Relaxed structures from a DFT study of these cases:
- the reaction Y* + 3 F* → Y vacancy + YF3(g) at a top Y atom (originally bonded to 8 F) on YF3(010)
- the reaction Y* + 3 F* + 2 pyridine(g) → Y vacancy + YF3(py)2(g) (py = pyridine) at a top Y atom (originally bonded to 8 F) on YF3(010)
- the etch reaction YF3(s) + 2 pyridine(g) → YF3(py)2(g) (py = pyridine) of bulk YF3 (Pnma)
- a top Y atom (originally bonded to 8 F) carrying 1 py (py = pyridine) on YF3(010)

They can include metastable forms and reference structures, such as a clean host or a free molecule. Learned potentials proposed many of the starting structures, and made any amorphous part.

A molecule (C10F3H10N2Y), relaxed in r2SCAN+rVV10:
26
C10F3H10N2Y
Y 0.147 0.547 -0.787
F 0.461 1.688 -2.423
F -1.178 -1 -1.102
F 1.218 1.157 0.865
N -1.759 1.562 0.423
C -3.014 1.175 0.161
C -4.108 1.715 0.817
C -3.893 2.688 1.782
C -2.592 3.083 2.063
C -1.552 2.494 1.363
H -3.115 0.394 -0.586
H -5.105 1.372 0.575
H -4.727 3.129 2.314
H -2.381 3.831 2.815
H -0.514 2.743 1.553
N 1.84 -1.258 -0.862
C 3.027 -1.099 -0.262
C 4.002 -2.084 -0.276
C 3.734 -3.277 -0.933
C 2.5 -3.447 -1.546
C 1.579 -2.414 -1.486
H 3.167 -0.156 0.254
H 4.946 -1.916 0.223
H 4.475 -4.067 -0.961
H 2.248 -4.365 -2.06
H 0.591 -2.495 -1.925

A molecule (C10F3H10N2Y), relaxed in r2SCAN+rVV10:
26
C10F3H10N2Y
Y 2.271 -1.058 -0.125
F 1.92 -2.654 1.086
F 3.94 -0.087 0.553
F 2.406 -1.241 -2.146
N -0.162 -1.57 -0.714
C -0.627 -1.334 -1.948
C -1.898 -1.713 -2.351
C -2.717 -2.372 -1.443
C -2.231 -2.636 -0.17
C -0.948 -2.222 0.152
H 0.068 -0.847 -2.623
H -2.23 -1.504 -3.359
H -3.714 -2.684 -1.728
H -2.829 -3.162 0.562
H -0.504 -2.431 1.119
N 1.187 1.096 0.656
C 2.034 1.99 1.196
C 1.611 3.22 1.675
C 0.267 3.549 1.596
C -0.612 2.631 1.038
C -0.111 1.423 0.584
H 3.072 1.677 1.229
H 2.334 3.903 2.1
H -0.092 4.504 1.961
H -1.669 2.841 0.954
H -0.767 0.682 0.143
